Relaxed structures: Pnnm NiSb2(101) on P42/mnm ZnSb2O6(100)

2 cells of NiSb2(101) on 2 of ZnSb2O6(100), with [11-1] along [001]; the film is strained by +4.7% and +2.2% in the plane and −2.3% along its normal. The learned potential PET-MAD placed the film on the substrate, for up to three pairs of terminations. DFT then relaxed up to 6 Å on each side of the interface, with the rest of the substrate held and the rest of the film rigid, and the same atoms of each slab alone.

The interface (16 Ni, 96 O, 64 Sb and 16 Zn atoms), relaxed in r2SCAN+rVV10:
192
Lattice="0 9.299 0 -9.3351 0 0 0 0 43.2" pbc="T T F"
O -6.393 2.947 6.625
O -1.725 2.947 6.625
O -6.387 6.352 6.626
O -1.719 6.352 6.626
O -6.223 0 6.787
O -1.555 0 6.787
Zn -6.763 4.65 7.464
Zn -2.095 4.65 7.464
Sb -6.948 1.566 7.774
Sb -2.281 1.566 7.774
Sb -6.947 7.731 7.773
Sb -2.28 7.731 7.773
O -8.048 0 8.489
O -3.381 0 8.489
O -8.093 3.003 8.567
O -3.426 3.003 8.567
O -8.093 6.295 8.566
O -3.425 6.295 8.566
O -5.669 1.577 9.238
O -1.002 1.577 9.238
O -5.625 4.65 9.192
O -0.957 4.65 9.192
O -5.67 7.724 9.239
O -1.003 7.724 9.239
Zn -9.304 0.002 10.126
Zn -4.637 0.002 10.126
Sb -4.685 3.098 10.073
Sb -0.017 3.098 10.073
Sb -4.685 6.203 10.072
Sb -0.017 6.203 10.072
O -8.449 4.651 10.944
O -3.781 4.651 10.944
O -8.39 1.612 10.995
O -3.723 1.612 10.995
O -8.39 7.689 10.994
O -3.722 7.689 10.994
O -6.107 0.001 11.55
O -1.44 0.001 11.55
O -6.064 3.051 11.506
O -1.397 3.051 11.506
O -6.064 6.248 11.508
O -1.396 6.248 11.508
Sb -7.001 1.559 12.424
Sb -2.334 1.559 12.424
Zn -7.001 4.65 12.424
Zn -2.334 4.65 12.424
Sb -7.001 7.74 12.424
Sb -2.334 7.74 12.424
O -7.886 0 13.309
O -3.218 0 13.309
O -7.931 3.04 13.354
O -3.264 3.04 13.354
O -7.931 6.259 13.354
O -3.264 6.259 13.354
O -5.598 1.609 13.828
O -0.93 1.609 13.828
O -5.598 7.689 13.828
O -0.93 7.689 13.828
O -5.552 4.65 13.874
O -0.885 4.65 13.874
Zn -4.668 0 14.758
Zn 0 0 14.758
Sb -4.668 3.091 14.758
Sb 0 3.091 14.758
Sb -4.668 6.208 14.758
Sb 0 6.208 14.758
O -8.45 4.65 15.643
O -3.783 4.65 15.643
O -8.405 1.609 15.688
O -3.737 1.609 15.688
O -8.405 7.689 15.688
O -3.737 7.689 15.688
O -6.117 0 16.207
O -1.449 0 16.207
O -6.071 3.04 16.162
O -1.404 3.04 16.162
O -6.071 6.259 16.162
O -1.404 6.259 16.162
Sb -7.001 1.559 17.092
Sb -2.334 1.559 17.092
Zn -7.001 4.65 17.092
Zn -2.334 4.65 17.092
Sb -7.001 7.74 17.092
Sb -2.334 7.74 17.092
O -7.886 0 17.977
O -3.218 0 17.977
O -7.931 3.04 18.022
O -3.264 3.04 18.022
O -7.931 6.259 18.022
O -3.264 6.259 18.022
O -5.598 1.609 18.496
O -0.93 1.609 18.496
O -5.552 4.65 18.541
O -0.885 4.65 18.541
O -5.598 7.689 18.496
O -0.93 7.689 18.496
Zn -4.668 0 19.426
Zn 0 0 19.426
Sb -4.668 3.091 19.426
Sb 0 3.091 19.426
Sb -4.668 6.208 19.426
Sb 0 6.208 19.426
O -8.453 4.652 20.337
O -3.789 4.654 20.33
O -3.735 7.686 20.329
O -8.39 1.629 20.39
O -3.752 1.618 20.357
O -8.435 7.706 20.356
O -1.46 0.043 20.81
O -1.409 3.048 20.837
O -6.103 6.247 20.831
O -6.029 3.057 20.885
O -1.38 6.26 20.852
O -6.137 9.277 20.87
Sb -2.304 7.786 21.691
Sb -6.944 1.546 21.767
Sb -2.346 1.562 21.755
Zn -2.343 4.638 21.755
Zn -6.955 4.682 21.833
Sb -7.064 7.731 21.761
O -3.284 9.283 22.538
O -7.87 0.027 22.705
O -7.835 3.036 22.738
O -3.208 6.324 22.671
O -3.262 2.991 22.766
O -8.023 6.318 22.762
O -5.626 7.648 23.081
O -0.932 1.575 23.154
O -0.945 4.61 23.239
O -1.002 7.881 23.17
O -5.63 1.539 23.28
O -5.578 4.683 23.428
Sb -9.304 3.112 23.98
Sb -4.596 6.213 24.02
Zn -4.725 9.18 23.968
Zn -9.234 0.091 24.225
Sb -0.146 6.361 24.168
Sb -4.519 2.905 24.335
O -3.508 1.029 25.029
O -8.371 4.681 24.96
O -3.407 5.12 25.115
O -4.628 7.619 25.335
O -8.657 7.794 25.286
O -9.035 1.849 25.402
Sb -2.081 6.144 26.484
Sb -3.24 0.527 26.94
Sb -6.489 1.696 26.877
Sb -7.955 4.909 26.996
Ni -8.878 7.285 27.214
Ni -4.201 7.458 27.246
Ni -8.827 2.565 27.392
Ni -4.247 2.694 27.607
Sb -1.881 3.609 27.843
Sb -0.508 0.267 27.922
Sb -5.18 5.034 27.906
Sb -6.58 8.315 27.936
Sb -0.389 6.678 29.554
Sb -8.395 3.306 29.747
Sb -3.721 7.966 29.677
Sb -5.193 1.993 29.782
Ni -1.371 4.333 30.274
Ni -6.059 4.372 30.303
Ni -1.389 8.979 30.281
Ni -6.046 8.927 30.353
Sb -8.368 0.643 30.936
Sb -2.429 1.988 30.89
Sb -3.683 5.325 30.914
Sb -7.124 6.638 30.899
Sb -5.29 0.273 32.689
Sb -6.646 3.572 32.689
Sb -0.623 4.922 32.689
Sb -1.978 8.222 32.689
Ni -2.968 1.214 33.377
Ni -7.593 1.253 33.377
Ni -7.635 5.864 33.377
Ni -2.926 5.903 33.377
Sb -0.636 2.233 33.77
Sb -3.953 3.582 33.772
Sb -5.303 6.883 33.77
Sb -8.62 8.231 33.772
Sb -6.252 1.19 35.671
Sb -7.576 4.518 35.671
Sb -1.585 5.84 35.671
Sb -2.909 9.167 35.671
Ni -8.577 2.124 35.8
Ni -3.852 2.186 35.799
Ni -8.52 6.835 35.799
Ni -3.91 6.774 35.8
Sb -1.522 3.06 36.584
Sb -4.796 4.454 36.592
Sb -6.189 7.71 36.584
Sb -0.129 9.103 36.592

The strained slab of Pnnm NiSb2(101) alone (16 Ni and 32 Sb atoms), relaxed in r2SCAN+rVV10:
48
Lattice="0 9.299 0 -9.3351 0 0 0 0 23.04" pbc="T T F"
Sb -4.217 1.164 6.659
Sb -7.499 2.546 6.663
Sb -8.884 5.814 6.659
Sb -2.83 7.196 6.663
Ni -5.167 3.426 7.438
Ni -0.436 3.491 7.438
Ni -5.103 8.14 7.438
Ni -0.499 8.077 7.438
Sb -1.471 1.101 7.618
Sb -2.768 4.454 7.62
Sb -6.139 5.749 7.618
Sb -7.434 9.103 7.62
Sb -5.159 2.116 9.507
Sb -8.461 3.477 9.508
Sb -0.491 6.766 9.507
Sb -3.793 8.126 9.508
Ni -1.496 4.44 9.997
Ni -6.127 4.476 9.997
Ni -6.164 9.089 9.997
Ni -1.459 9.126 9.998
Sb -8.437 0.792 10.615
Sb -2.47 2.091 10.614
Sb -3.77 5.441 10.615
Sb -7.138 6.74 10.614
Sb -5.239 0.255 12.391
Sb -6.595 3.555 12.391
Sb -0.572 4.905 12.391
Sb -1.928 8.204 12.391
Ni -7.543 1.236 13.079
Ni -2.917 1.197 13.078
Ni -7.585 5.846 13.078
Ni -2.875 5.885 13.079
Sb -0.585 2.216 13.471
Sb -3.902 3.564 13.473
Sb -5.253 6.865 13.471
Sb -8.57 8.214 13.473
Sb -6.201 1.173 15.373
Sb -7.526 4.5 15.372
Sb -1.534 5.822 15.373
Sb -2.858 9.15 15.372
Ni -8.527 2.107 15.501
Ni -3.802 2.168 15.5
Ni -8.469 6.818 15.5
Ni -3.859 6.756 15.501
Sb -1.471 3.043 16.286
Sb -4.746 4.436 16.293
Sb -6.139 7.692 16.286
Sb -0.078 9.086 16.293
